Relaxed structures from a DFT study of the reaction O-H* + O-SiPh(OMe)2* → (O)2SiPh(OMe)* + MeOH (later ligand exchange; following O-H* + SiPh(OMe)3 → O-SiPh(OMe)2* + MeOH; the grafted Si is bonded to one O of the surface) on amorphous SiO2 with 4.1 OH per nm²

They can include metastable forms and reference structures, such as a clean host or a free molecule. Learned potentials proposed many of the starting structures, and made any amorphous part.

A slab (C8H22O62Si30), relaxed in r2SCAN+rVV10 with the first 34 atoms held:
122
Lattice="12.0481 0 0 -0.1842 12.0409 0 0 0 27.5" pbc="T T F"
H 6.495 8.504 6
H 1.397 2.37 6.221
H 5.891 4.253 6.189
H 11.44 11.547 6.235
O 0.269 11.591 6.618
O 0.771 2.226 6.933
O 8.161 3.645 7.092
H 10.633 4.226 7.212
Si 6.606 3.958 7.436
Si 6.571 8.685 7.449
Si 0.771 0.764 7.654
O 7.192 10.182 7.743
H 2.94 4.14 7.884
Si 9.444 3.98 8.027
O 5.941 2.668 8.148
O 7.549 7.546 8.092
O 5.076 8.57 8.086
O 2.237 0.405 8.21
O 6.488 5.182 8.481
O 9.145 0.083 8.704
O 11.695 0.874 8.784
O 9.067 5.368 8.81
O 3.884 10.753 8.875
O 9.703 2.679 8.951
Si 7.654 6.183 8.968
Si 7.948 10.878 9
Si 3.326 0.06 9.347
Si 10.2 1.178 9.301
Si 4.285 9.267 9.312
O 8.806 9.659 9.647
O 2.968 8.441 9.835
O 6.863 11.426 10.101
O 5.329 9.28 10.562
O 2.308 11.819 10.685
Si 3.013 4.291 9.327
O 3.011 5.887 9.456
O 4.471 1.164 9.66
Si 5.364 2.516 9.67
O 4.383 3.748 9.988
O 1.805 3.575 10.139
O 7.319 6.418 10.537
Si 2.846 7.018 10.565
O 6.52 2.625 10.817
O 10.343 1.094 10.902
Si 9.194 9.475 11.217
O 1.394 6.789 11.254
O 11.724 3.276 11.535
O 10.678 9.997 11.512
O 4.127 7.027 11.574
Si 1.293 3.308 11.655
O 8.994 7.961 11.718
Si 7.104 11.491 11.706
O 9.034 3.187 11.765
Si 10.444 2.368 11.907
Si 4.953 8.4 11.908
O 7.955 0.864 12.042
Si 7.606 2.438 12.012
Si 7.649 7.084 11.965
Si 2.006 0.281 12.14
O 8.176 10.363 12.103
O 1.943 1.915 12.216
O 0.333 11.78 12.372
O 6.398 7.991 12.494
O 1.691 4.579 12.609
Si 1.176 6.122 12.722
O 5.861 11.319 12.727
O 3.962 9.26 12.844
Si 11.421 10.579 12.824
O 7.935 6.051 13.173
O 11.71 6.136 13.324
O 2.763 11.627 13.272
O 10.706 1.843 13.399
O 0.216 9.317 13.381
O 7.137 2.766 13.53
O 1.957 7.189 13.678
O 10.373 11.232 13.895
Si 3.368 10.276 13.955
H 3.976 2.487 14.447
Si 1.173 8.45 14.363
Si 5.953 11.277 14.378
Si 10.323 0.707 14.487
H 5.469 4.448 14.617
H 8.032 10.465 14.583
Si 8.254 6.458 14.726
O 8.758 0.945 14.818
Si 11.221 6.576 14.824
O 9.727 7.158 14.752
O 6.231 0.732 14.942
Si 7.397 1.849 14.88
O 2.286 9.491 14.884
O 7.133 10.264 14.868
O 4.573 10.675 14.936
C 3.651 3.372 14.982
C 4.493 4.473 15.088
H 7.057 8.343 15.131
H 1.728 2.552 15.447
O 7.139 7.408 15.377
O 0.167 7.73 15.424
C 2.385 3.411 15.553
O 8.35 5.107 15.634
O 11.272 0.851 15.775
O 11.218 5.273 15.8
C 4.089 5.6 15.795
H 9.258 4.882 15.887
H 4.758 6.448 15.886
H 7.525 3.692 16.089
H 11.338 1.735 16.184
O 7.319 2.746 16.197
C 1.95 4.547 16.252
C 2.829 5.633 16.377
Si 0.238 4.654 16.9
H 2.517 6.513 16.93
O 11.633 3.174 17.216
O 0.232 5.59 18.224
H 10.776 7.021 18.231
H 1.098 2.226 18.306
H 11.512 1.536 18.442
C 0.034 2.461 18.385
H 10.266 5.401 18.767
C 11.084 6.129 18.782
H 11.907 3.057 19.281
H 11.291 6.405 19.815

A slab (C8H22O62Si30), relaxed in r2SCAN+rVV10 with the first 34 atoms held:
122
Lattice="12.0481 0 0 -0.1842 12.0409 0 0 0 27.5" pbc="T T F"
H 6.495 8.504 6
H 1.397 2.37 6.221
H 5.891 4.253 6.189
H 11.44 11.547 6.235
O 0.269 11.591 6.618
O 0.771 2.226 6.933
O 8.161 3.645 7.092
H 10.633 4.226 7.212
Si 6.606 3.958 7.436
Si 6.571 8.685 7.449
Si 0.771 0.764 7.654
O 7.192 10.182 7.743
H 2.94 4.14 7.884
Si 9.444 3.98 8.027
O 5.941 2.668 8.148
O 7.549 7.546 8.092
O 5.076 8.57 8.086
O 2.237 0.405 8.21
O 6.488 5.182 8.481
O 9.145 0.083 8.704
O 11.695 0.874 8.784
O 9.067 5.368 8.81
O 3.884 10.753 8.875
O 9.703 2.679 8.951
Si 7.654 6.183 8.968
Si 7.948 10.878 9
Si 3.326 0.06 9.347
Si 10.2 1.178 9.301
Si 4.285 9.267 9.312
O 8.806 9.659 9.647
O 2.968 8.441 9.835
O 6.863 11.426 10.101
O 5.329 9.28 10.562
O 2.308 11.819 10.685
Si 3.014 4.29 9.326
O 3.007 5.886 9.458
O 4.471 1.166 9.662
Si 5.364 2.517 9.669
O 4.385 3.751 9.988
O 1.809 3.563 10.131
O 7.339 6.408 10.547
Si 2.837 7.019 10.564
O 6.52 2.637 10.816
O 10.351 1.092 10.901
O 1.379 6.791 11.242
Si 9.187 9.481 11.221
O 11.733 3.27 11.532
O 10.673 10.001 11.504
Si 1.3 3.303 11.649
O 4.114 7.03 11.579
O 9.049 3.197 11.736
O 8.999 7.968 11.732
Si 7.103 11.501 11.707
Si 10.451 2.369 11.901
Si 4.95 8.397 11.906
O 7.97 0.874 12.015
Si 7.625 2.446 11.991
Si 7.657 7.085 11.976
Si 2.002 0.28 12.137
O 8.161 10.363 12.103
O 1.95 1.914 12.22
O 0.326 11.785 12.354
O 6.394 7.986 12.481
O 1.695 4.58 12.594
Si 1.156 6.117 12.706
O 5.852 11.376 12.732
Si 11.429 10.573 12.811
O 3.979 9.264 12.857
O 7.938 6.088 13.218
O 11.693 6.117 13.314
O 2.744 11.617 13.273
O 10.692 1.85 13.4
O 0.226 9.315 13.366
O 7.19 2.779 13.518
O 1.942 7.177 13.666
O 10.397 11.221 13.893
Si 3.358 10.271 13.96
H 4.283 2.654 14.099
H 5.638 4.714 14.141
Si 1.154 8.432 14.36
Si 5.921 11.363 14.384
Si 10.335 0.694 14.474
C 3.954 3.506 14.682
C 4.721 4.666 14.715
O 8.746 0.848 14.761
Si 8.168 6.548 14.778
H 8.018 10.811 14.829
Si 7.455 1.855 14.859
Si 11.283 6.439 14.874
O 2.284 9.466 14.881
O 7.142 10.41 14.895
O 4.556 10.72 14.934
O 6.211 0.819 14.953
O 9.742 6.85 14.952
H 7.254 8.694 15.006
H 2.144 2.553 15.309
O 7.243 7.755 15.269
C 2.752 3.451 15.374
O 0.143 7.705 15.408
C 4.308 5.754 15.479
H 4.9 6.665 15.497
O 11.255 0.843 15.777
O 11.55 5.135 15.779
O 7.744 5.333 15.791
H 7.746 3.708 16.033
C 2.305 4.546 16.126
H 11.439 1.727 16.153
O 7.564 2.756 16.167
H 6.908 5.511 16.236
C 3.114 5.689 16.186
Si 0.608 4.558 16.837
H 2.791 6.544 16.771
O 0.069 3.032 17.143
H 1.737 2.111 18.005
C 0.677 2.281 18.208
O 0.614 5.469 18.18
H 0.165 1.323 18.266
H 11.206 6.943 18.255
H 10.632 5.312 18.672
C 11.472 6.008 18.753
H 0.569 2.813 19.155
H 11.667 6.209 19.805

A slab (C8H22O62Si30), relaxed in r2SCAN+rVV10 with the first 34 atoms held:
122
Lattice="12.0481 0 0 -0.1842 12.0409 0 0 0 27.5" pbc="T T F"
H 6.495 8.504 6
H 1.397 2.37 6.221
H 5.891 4.253 6.189
H 11.44 11.547 6.236
O 0.269 11.59 6.618
O 0.771 2.226 6.933
O 8.161 3.645 7.092
H 10.634 4.226 7.212
Si 6.606 3.958 7.436
Si 6.571 8.685 7.449
Si 0.771 0.764 7.654
O 7.192 10.182 7.744
H 2.94 4.14 7.884
Si 9.444 3.98 8.027
O 5.941 2.668 8.148
O 7.549 7.546 8.092
O 5.076 8.57 8.086
O 2.237 0.405 8.21
O 6.488 5.182 8.481
O 9.145 0.083 8.704
O 11.695 0.874 8.784
O 9.067 5.368 8.81
O 3.884 10.753 8.875
O 9.703 2.679 8.951
Si 7.654 6.183 8.968
Si 7.948 10.878 9
Si 3.326 0.06 9.346
Si 10.2 1.178 9.301
Si 4.285 9.267 9.312
O 8.806 9.659 9.647
O 2.968 8.441 9.835
O 6.863 11.426 10.101
O 5.329 9.28 10.562
O 2.308 11.819 10.685
Si 3.013 4.291 9.327
O 3.01 5.887 9.457
O 4.471 1.164 9.661
Si 5.364 2.516 9.67
O 4.382 3.747 9.988
O 1.804 3.575 10.138
O 7.319 6.418 10.537
Si 2.846 7.018 10.566
O 6.52 2.625 10.817
O 10.344 1.094 10.902
Si 9.194 9.475 11.217
O 1.394 6.791 11.256
O 11.724 3.276 11.537
O 10.678 9.997 11.512
O 4.127 7.027 11.575
Si 1.293 3.308 11.655
O 8.994 7.961 11.718
Si 7.104 11.49 11.706
O 9.034 3.186 11.764
Si 10.444 2.368 11.908
Si 4.954 8.399 11.908
O 7.955 0.864 12.042
Si 7.606 2.437 12.012
Si 7.65 7.084 11.965
Si 2.006 0.281 12.14
O 8.176 10.362 12.103
O 1.943 1.915 12.215
O 0.333 11.781 12.371
O 6.397 7.991 12.495
O 1.692 4.579 12.608
Si 1.177 6.122 12.723
O 5.861 11.317 12.727
O 3.962 9.26 12.844
Si 11.421 10.579 12.824
O 7.936 6.049 13.171
O 11.711 6.135 13.327
O 2.762 11.628 13.272
O 10.704 1.844 13.4
O 0.217 9.318 13.38
O 7.138 2.765 13.53
O 1.957 7.19 13.679
O 10.375 11.232 13.896
Si 3.367 10.276 13.955
H 3.947 2.439 14.437
Si 1.173 8.451 14.363
Si 5.953 11.276 14.378
Si 10.323 0.707 14.487
H 5.455 4.391 14.588
H 8.032 10.468 14.593
Si 8.255 6.454 14.725
O 8.757 0.942 14.818
Si 11.22 6.577 14.826
O 9.726 7.157 14.752
O 6.231 0.73 14.942
Si 7.397 1.847 14.879
O 2.286 9.492 14.884
O 7.131 10.262 14.869
O 4.573 10.673 14.936
C 3.631 3.33 14.968
C 4.482 4.425 15.064
H 7.054 8.336 15.13
H 1.704 2.526 15.448
O 7.138 7.401 15.377
O 0.166 7.733 15.424
C 2.369 3.381 15.546
O 8.353 5.102 15.63
O 11.27 0.853 15.777
O 11.218 5.277 15.804
C 4.089 5.559 15.767
H 9.261 4.879 15.886
H 4.764 6.403 15.85
H 7.527 3.69 16.089
H 11.33 1.735 16.189
O 7.316 2.744 16.196
C 1.946 4.524 16.241
C 2.833 5.604 16.355
Si 0.239 4.652 16.899
H 2.53 6.489 16.906
O 11.62 3.18 17.226
O 0.257 5.596 18.217
H 10.851 7.077 18.165
H 1.071 2.199 18.303
C 0.015 2.465 18.395
H 11.468 1.557 18.468
H 10.297 5.507 18.799
C 11.138 6.207 18.76
H 11.918 3.073 19.288
H 11.372 6.533 19.772

A slab (C8H22O62Si30), relaxed in r2SCAN+rVV10 with the first 34 atoms held:
122
Lattice="12.0481 0 0 -0.1842 12.0409 0 0 0 27.5" pbc="T T F"
H 6.495 8.504 6
H 1.397 2.37 6.221
H 5.891 4.253 6.189
H 11.44 11.547 6.235
O 0.269 11.591 6.618
O 0.771 2.226 6.933
O 8.161 3.645 7.092
H 10.633 4.226 7.212
Si 6.606 3.958 7.436
Si 6.571 8.685 7.449
Si 0.771 0.764 7.654
O 7.192 10.182 7.743
H 2.94 4.14 7.884
Si 9.444 3.98 8.027
O 5.941 2.668 8.148
O 7.549 7.546 8.092
O 5.076 8.57 8.086
O 2.237 0.405 8.21
O 6.488 5.182 8.481
O 9.145 0.083 8.704
O 11.695 0.874 8.784
O 9.067 5.368 8.81
O 3.884 10.753 8.875
O 9.703 2.679 8.951
Si 7.654 6.183 8.968
Si 7.948 10.878 9
Si 3.326 0.06 9.347
Si 10.2 1.178 9.301
Si 4.285 9.267 9.312
O 8.806 9.659 9.647
O 2.968 8.441 9.835
O 6.863 11.426 10.101
O 5.329 9.28 10.562
O 2.308 11.819 10.685
Si 3.013 4.29 9.327
O 3.009 5.887 9.457
O 4.471 1.164 9.66
Si 5.364 2.516 9.669
O 4.383 3.748 9.988
O 1.805 3.572 10.137
O 7.319 6.417 10.537
Si 2.845 7.018 10.565
O 6.52 2.625 10.816
O 10.342 1.094 10.902
Si 9.194 9.475 11.218
O 1.393 6.791 11.254
O 11.724 3.275 11.534
O 10.678 9.997 11.513
O 4.127 7.027 11.574
Si 1.292 3.307 11.653
O 8.994 7.961 11.718
Si 7.104 11.491 11.705
O 9.033 3.186 11.765
Si 10.444 2.368 11.907
Si 4.953 8.399 11.908
O 7.954 0.864 12.044
Si 7.605 2.438 12.012
Si 7.649 7.084 11.965
Si 2.006 0.28 12.14
O 8.175 10.363 12.103
O 1.942 1.915 12.217
O 0.333 11.78 12.372
O 6.397 7.99 12.494
O 1.691 4.579 12.605
Si 1.176 6.122 12.721
O 5.86 11.316 12.726
O 3.962 9.259 12.844
Si 11.42 10.579 12.826
O 7.936 6.05 13.173
O 11.711 6.133 13.327
O 2.763 11.627 13.273
O 10.707 1.845 13.399
O 0.214 9.318 13.384
O 7.134 2.767 13.529
O 1.957 7.19 13.677
O 10.371 11.235 13.895
Si 3.368 10.276 13.955
H 3.991 2.526 14.416
Si 1.172 8.45 14.364
Si 5.954 11.275 14.377
Si 10.322 0.71 14.487
H 5.483 4.485 14.611
H 8.032 10.462 14.576
Si 8.256 6.456 14.726
O 8.758 0.951 14.82
Si 11.223 6.574 14.827
O 9.729 7.154 14.755
O 6.231 0.729 14.94
Si 7.394 1.85 14.878
O 2.286 9.491 14.884
O 7.134 10.262 14.866
O 4.574 10.672 14.936
C 3.665 3.404 14.963
C 4.507 4.504 15.083
H 7.058 8.341 15.129
H 1.743 2.577 15.417
O 7.141 7.406 15.377
O 0.168 7.729 15.425
C 2.4 3.435 15.535
O 8.35 5.103 15.632
O 11.272 0.853 15.775
O 11.223 5.274 15.806
C 4.101 5.622 15.803
H 9.257 4.88 15.892
H 4.769 6.469 15.904
H 7.518 3.692 16.09
H 11.341 1.736 16.184
O 7.306 2.747 16.195
C 1.963 4.562 16.246
C 2.841 5.647 16.385
Si 0.252 4.659 16.9
H 2.528 6.52 16.948
O 11.657 3.174 17.216
H 1.12 2.14 18.222
O 0.251 5.593 18.224
H 10.753 6.98 18.183
C 0.083 2.449 18.367
H 11.504 1.568 18.479
C 11.112 6.144 18.789
H 10.318 5.395 18.868
H 0.01 3.069 19.262
H 11.353 6.509 19.785

A slab (C7H18O61Si30), relaxed in r2SCAN+rVV10 with the first 34 atoms held:
116
Lattice="12.0481 0 0 -0.1842 12.0409 0 0 0 27.5" pbc="T T F"
H 6.495 8.504 6
H 1.397 2.37 6.221
H 5.891 4.253 6.189
H 11.44 11.547 6.235
O 0.269 11.591 6.618
O 0.771 2.226 6.933
O 8.161 3.645 7.092
H 10.633 4.226 7.212
Si 6.606 3.958 7.436
Si 6.571 8.685 7.449
Si 0.771 0.764 7.654
O 7.192 10.182 7.743
H 2.94 4.14 7.884
Si 9.444 3.98 8.027
O 5.941 2.668 8.148
O 7.549 7.546 8.092
O 5.076 8.57 8.086
O 2.237 0.405 8.21
O 6.488 5.182 8.481
O 9.145 0.083 8.704
O 11.695 0.874 8.784
O 9.067 5.368 8.81
O 3.884 10.753 8.875
O 9.703 2.679 8.951
Si 7.654 6.183 8.968
Si 7.948 10.878 9
Si 3.326 0.06 9.347
Si 10.2 1.178 9.301
Si 4.285 9.267 9.312
O 8.806 9.659 9.647
O 2.968 8.441 9.835
O 6.863 11.426 10.101
O 5.329 9.28 10.562
O 2.308 11.819 10.685
Si 3.015 4.299 9.329
O 3.019 5.896 9.454
O 4.469 1.164 9.658
Si 5.36 2.514 9.663
O 4.383 3.748 9.987
O 1.806 3.605 10.156
O 7.323 6.41 10.54
Si 2.851 7.02 10.57
O 6.53 2.616 10.791
O 10.347 1.099 10.902
Si 9.194 9.476 11.219
O 1.406 6.785 11.271
O 11.728 3.284 11.539
O 10.67 10.012 11.524
O 4.133 7.029 11.577
O 9.035 3.193 11.743
Si 1.295 3.32 11.67
O 8.997 7.959 11.714
Si 7.105 11.493 11.704
Si 10.445 2.378 11.902
Si 4.961 8.4 11.912
O 7.96 0.865 12.046
Si 7.61 2.44 11.986
Si 7.657 7.076 11.967
Si 2.008 0.29 12.14
O 8.169 10.358 12.105
O 1.951 1.924 12.211
O 0.327 11.804 12.376
O 6.405 7.983 12.496
O 1.684 4.582 12.647
Si 1.176 6.132 12.744
O 5.861 11.319 12.722
Si 11.412 10.607 12.833
O 3.973 9.26 12.85
O 7.95 6.04 13.178
O 11.71 6.166 13.34
O 2.766 11.627 13.262
O 10.687 1.862 13.398
O 0.22 9.349 13.383
O 7.117 2.79 13.487
O 1.958 7.198 13.703
O 10.354 11.268 13.898
Si 3.374 10.285 13.954
Si 1.173 8.477 14.368
Si 5.956 11.28 14.372
Si 10.293 0.742 14.494
H 8.024 10.417 14.514
Si 8.288 6.465 14.717
O 9.71 7.266 14.696
Si 7.346 1.889 14.843
Si 11.199 6.647 14.821
O 6.22 0.74 14.924
O 8.738 1.03 14.853
O 2.292 9.509 14.885
O 7.138 10.274 14.867
O 4.579 10.679 14.937
H 7.028 8.28 15.192
O 7.138 7.342 15.413
O 0.158 7.777 15.426
O 8.532 5.13 15.638
O 11.237 0.882 15.792
O 11.14 5.368 15.815
H 7.409 3.765 15.964
O 7.141 2.845 16.115
H 11.167 1.752 16.212
Si 9.83 4.855 16.64
O 10.065 3.264 16.894
H 9.535 1.507 17.803
H 7.547 6.373 17.827
C 9.528 2.569 18.038
H 8.503 2.875 18.242
C 9.581 5.769 18.217
C 8.37 6.397 18.532
H 10.157 2.761 18.909
H 11.586 5.369 18.916
C 10.633 5.839 19.142
C 8.216 7.074 19.736
H 7.276 7.561 19.963
C 10.479 6.515 20.344
C 9.268 7.131 20.641
H 11.302 6.565 21.047
H 9.147 7.662 21.579

A slab (C7H18O61Si30), relaxed in r2SCAN+rVV10 with the first 34 atoms held:
116
Lattice="12.0481 0 0 -0.1842 12.0409 0 0 0 27.5" pbc="T T F"
H 6.495 8.504 6
H 1.397 2.37 6.221
H 5.891 4.253 6.189
H 11.44 11.547 6.235
O 0.269 11.591 6.618
O 0.771 2.226 6.933
O 8.161 3.645 7.092
H 10.633 4.226 7.212
Si 6.606 3.958 7.436
Si 6.571 8.685 7.449
Si 0.771 0.764 7.654
O 7.192 10.182 7.743
H 2.94 4.14 7.884
Si 9.444 3.98 8.027
O 5.941 2.668 8.148
O 7.549 7.546 8.092
O 5.076 8.57 8.086
O 2.237 0.405 8.21
O 6.488 5.182 8.481
O 9.145 0.083 8.704
O 11.695 0.874 8.784
O 9.067 5.368 8.81
O 3.884 10.753 8.875
O 9.703 2.679 8.951
Si 7.654 6.183 8.968
Si 7.948 10.878 9
Si 3.326 0.06 9.347
Si 10.2 1.178 9.301
Si 4.285 9.267 9.312
O 8.806 9.659 9.647
O 2.968 8.441 9.835
O 6.863 11.426 10.101
O 5.329 9.28 10.562
O 2.308 11.819 10.685
Si 3.015 4.299 9.329
O 3.02 5.895 9.453
O 4.47 1.164 9.658
Si 5.36 2.515 9.663
O 4.382 3.747 9.987
O 1.804 3.606 10.155
O 7.322 6.413 10.539
Si 2.853 7.019 10.569
O 6.53 2.617 10.791
O 10.346 1.099 10.902
Si 9.194 9.476 11.219
O 1.408 6.785 11.27
O 11.727 3.284 11.54
O 10.669 10.014 11.524
O 4.135 7.029 11.576
O 9.034 3.192 11.744
Si 1.295 3.32 11.669
O 8.997 7.959 11.715
Si 7.104 11.492 11.704
Si 10.444 2.377 11.902
Si 4.961 8.4 11.911
O 7.959 0.865 12.045
Si 7.608 2.439 11.987
Si 7.657 7.076 11.967
Si 2.008 0.29 12.14
O 8.169 10.358 12.106
O 1.952 1.924 12.211
O 0.328 11.805 12.376
O 6.405 7.983 12.498
O 1.685 4.582 12.647
Si 1.177 6.132 12.742
O 5.861 11.315 12.722
O 3.971 9.259 12.849
Si 11.412 10.608 12.833
O 7.948 6.035 13.172
O 11.709 6.167 13.336
O 2.767 11.627 13.262
O 10.687 1.862 13.399
O 0.22 9.348 13.38
O 7.114 2.786 13.488
O 1.957 7.197 13.704
O 10.358 11.268 13.901
Si 3.373 10.284 13.953
Si 1.172 8.478 14.366
Si 5.956 11.274 14.373
Si 10.292 0.742 14.495
H 8.02 10.402 14.509
Si 8.29 6.443 14.715
O 9.708 7.254 14.699
Si 7.344 1.883 14.843
Si 11.2 6.645 14.818
O 6.219 0.733 14.926
O 8.737 1.029 14.851
O 2.29 9.509 14.885
O 7.135 10.265 14.868
O 4.577 10.676 14.937
H 7.021 8.24 15.218
O 7.139 7.302 15.43
O 0.156 7.779 15.424
O 8.552 5.091 15.608
O 11.235 0.889 15.794
O 11.158 5.367 15.814
H 7.421 3.755 15.957
O 7.135 2.841 16.115
H 11.158 1.762 16.209
Si 9.843 4.853 16.628
O 10.069 3.265 16.912
H 9.919 1.563 18.039
H 8.484 2.602 18.098
C 9.573 2.594 18.088
H 7.421 5.622 18.155
C 9.571 5.823 18.167
H 11.663 6.258 18.463
C 8.283 6.019 18.681
C 10.659 6.379 18.854
H 9.965 3.072 18.986
C 8.089 6.74 19.852
C 10.464 7.103 20.023
H 7.086 6.889 20.234
C 9.179 7.28 20.523
H 11.312 7.536 20.539
H 9.027 7.848 21.433

A slab (C7H18O61Si30), relaxed in r2SCAN+rVV10 with the first 34 atoms held:
116
Lattice="12.0481 0 0 -0.1842 12.0409 0 0 0 27.5" pbc="T T F"
H 6.495 8.504 6
H 1.397 2.37 6.221
H 5.891 4.253 6.189
H 11.44 11.547 6.235
O 0.269 11.591 6.618
O 0.771 2.226 6.933
O 8.161 3.645 7.092
H 10.633 4.226 7.212
Si 6.606 3.958 7.436
Si 6.571 8.685 7.449
Si 0.771 0.764 7.654
O 7.192 10.182 7.743
H 2.94 4.14 7.884
Si 9.444 3.98 8.027
O 5.941 2.668 8.148
O 7.549 7.546 8.092
O 5.076 8.57 8.086
O 2.237 0.405 8.21
O 6.488 5.182 8.481
O 9.145 0.083 8.704
O 11.695 0.874 8.784
O 9.067 5.368 8.81
O 3.884 10.753 8.875
O 9.703 2.679 8.951
Si 7.654 6.183 8.968
Si 7.948 10.878 9
Si 3.326 0.06 9.347
Si 10.2 1.178 9.301
Si 4.285 9.267 9.312
O 8.806 9.659 9.647
O 2.968 8.441 9.835
O 6.863 11.426 10.101
O 5.329 9.28 10.562
O 2.308 11.819 10.685
Si 3.013 4.297 9.33
O 3.009 5.893 9.459
O 4.47 1.165 9.659
Si 5.363 2.516 9.67
O 4.384 3.75 9.986
O 1.806 3.594 10.154
O 7.305 6.429 10.526
Si 2.85 7.02 10.573
O 6.516 2.618 10.823
O 10.333 1.093 10.902
Si 9.197 9.473 11.216
O 1.409 6.787 11.283
O 11.724 3.276 11.535
O 10.676 10.005 11.514
O 4.137 7.027 11.574
Si 1.292 3.313 11.668
O 8.994 7.959 11.71
Si 7.102 11.487 11.703
O 9.027 3.183 11.757
Si 10.44 2.371 11.904
Si 4.962 8.399 11.912
Si 7.6 2.441 12.021
Si 7.653 7.076 11.956
Si 2.005 0.285 12.14
O 7.934 0.861 12.079
O 8.178 10.363 12.105
O 1.949 1.919 12.214
O 0.325 11.8 12.369
O 6.406 7.983 12.503
O 1.686 4.573 12.644
O 5.85 11.278 12.704
Si 1.176 6.123 12.752
Si 11.415 10.597 12.824
O 3.964 9.249 12.852
O 7.95 5.993 13.111
O 2.759 11.619 13.265
O 10.694 1.85 13.396
O 11.712 6.144 13.352
O 0.227 9.341 13.369
O 7.145 2.789 13.541
O 1.954 7.185 13.72
O 10.355 11.254 13.888
Si 3.363 10.274 13.954
Si 1.162 8.468 14.37
H 7.991 10.309 14.415
Si 5.954 11.242 14.352
Si 10.322 0.727 14.495
Si 8.307 6.317 14.669
O 9.689 7.202 14.685
Si 11.191 6.622 14.834
O 6.233 0.711 14.883
O 8.781 1.043 14.897
Si 7.375 1.855 14.87
O 2.282 9.501 14.89
O 7.133 10.242 14.853
O 4.57 10.674 14.936
H 6.998 8.052 15.246
O 8.638 4.933 15.446
O 7.13 7.112 15.427
O 0.133 7.781 15.422
O 11.302 0.851 15.767
O 11.181 5.361 15.853
H 11.232 1.722 16.19
O 7.168 2.719 16.226
H 6.313 2.585 16.639
Si 9.833 4.744 16.553
O 10.154 3.172 16.856
H 9.751 1.434 17.859
H 7.282 5.404 17.886
C 9.684 2.506 18.04
C 9.41 5.671 18.09
H 8.648 2.764 18.251
C 8.078 5.821 18.494
H 11.454 6.171 18.565
H 10.313 2.776 18.89
C 10.416 6.255 18.871
C 7.761 6.523 19.649
H 6.726 6.638 19.946
C 10.1 6.962 20.024
C 8.772 7.093 20.414
H 10.887 7.419 20.612
H 8.525 7.649 21.311

A slab (C7H18O61Si30), relaxed in r2SCAN+rVV10 with the first 34 atoms held:
116
Lattice="12.0481 0 0 -0.1842 12.0409 0 0 0 27.5" pbc="T T F"
H 6.495 8.504 6
H 1.397 2.37 6.221
H 5.891 4.253 6.189
H 11.44 11.547 6.236
O 0.269 11.59 6.618
O 0.771 2.226 6.933
O 8.161 3.645 7.092
H 10.634 4.226 7.212
Si 6.606 3.958 7.436
Si 6.571 8.685 7.449
Si 0.771 0.764 7.654
O 7.192 10.182 7.744
H 2.94 4.14 7.884
Si 9.444 3.98 8.027
O 5.941 2.668 8.148
O 7.549 7.546 8.092
O 5.076 8.57 8.086
O 2.237 0.405 8.21
O 6.488 5.182 8.481
O 9.145 0.083 8.704
O 11.695 0.874 8.784
O 9.067 5.368 8.81
O 3.884 10.753 8.875
O 9.703 2.679 8.951
Si 7.654 6.183 8.968
Si 7.948 10.878 9
Si 3.326 0.06 9.346
Si 10.2 1.178 9.301
Si 4.285 9.267 9.312
O 8.806 9.659 9.647
O 2.968 8.441 9.835
O 6.863 11.426 10.101
O 5.329 9.28 10.562
O 2.308 11.819 10.685
Si 3.014 4.299 9.329
O 3.018 5.895 9.455
O 4.47 1.164 9.658
Si 5.36 2.515 9.664
O 4.382 3.748 9.987
O 1.805 3.604 10.156
O 7.323 6.411 10.54
Si 2.851 7.02 10.57
O 6.529 2.618 10.793
O 10.347 1.098 10.902
Si 9.194 9.475 11.219
O 1.407 6.786 11.273
O 11.728 3.284 11.54
O 10.672 10.011 11.521
O 4.134 7.029 11.577
O 9.035 3.192 11.744
Si 1.296 3.32 11.67
O 8.997 7.959 11.714
Si 7.106 11.493 11.704
Si 10.446 2.377 11.902
Si 4.961 8.4 11.911
O 7.959 0.865 12.046
Si 7.61 2.44 11.988
Si 7.657 7.076 11.967
Si 2.008 0.289 12.14
O 8.171 10.359 12.105
O 1.951 1.924 12.212
O 0.328 11.803 12.376
O 6.405 7.983 12.496
O 1.686 4.581 12.648
Si 1.177 6.132 12.746
O 5.862 11.317 12.721
Si 11.414 10.604 12.831
O 3.973 9.26 12.85
O 7.949 6.039 13.177
O 11.711 6.163 13.344
O 2.767 11.628 13.262
O 10.689 1.86 13.398
O 0.222 9.347 13.379
O 7.12 2.789 13.49
O 1.96 7.196 13.706
O 10.355 11.263 13.895
Si 3.374 10.285 13.954
Si 1.174 8.477 14.368
Si 5.956 11.278 14.371
Si 10.297 0.737 14.492
H 8.023 10.412 14.509
Si 8.288 6.466 14.715
O 9.71 7.268 14.694
Si 7.351 1.886 14.844
Si 11.198 6.648 14.824
O 6.224 0.737 14.925
O 8.742 1.026 14.854
O 2.292 9.51 14.885
O 7.138 10.269 14.865
O 4.579 10.679 14.937
H 7.029 8.283 15.187
O 7.139 7.345 15.41
O 0.157 7.78 15.426
O 8.531 5.132 15.638
O 11.244 0.872 15.789
O 11.138 5.374 15.821
H 7.406 3.76 15.973
O 7.152 2.836 16.122
H 11.177 1.742 16.21
Si 9.827 4.849 16.639
O 10.074 3.258 16.877
H 9.17 1.567 17.616
H 7.571 6.426 17.813
C 9.527 2.524 17.989
C 9.574 5.738 18.229
H 8.695 3.056 18.45
C 8.381 6.405 18.533
H 10.315 2.367 18.726
H 11.545 5.244 18.961
C 10.607 5.747 19.177
C 8.228 7.062 19.748
H 7.301 7.578 19.968
C 10.454 6.403 20.389
C 9.262 7.06 20.676
H 11.263 6.406 21.11
H 9.142 7.574 21.622
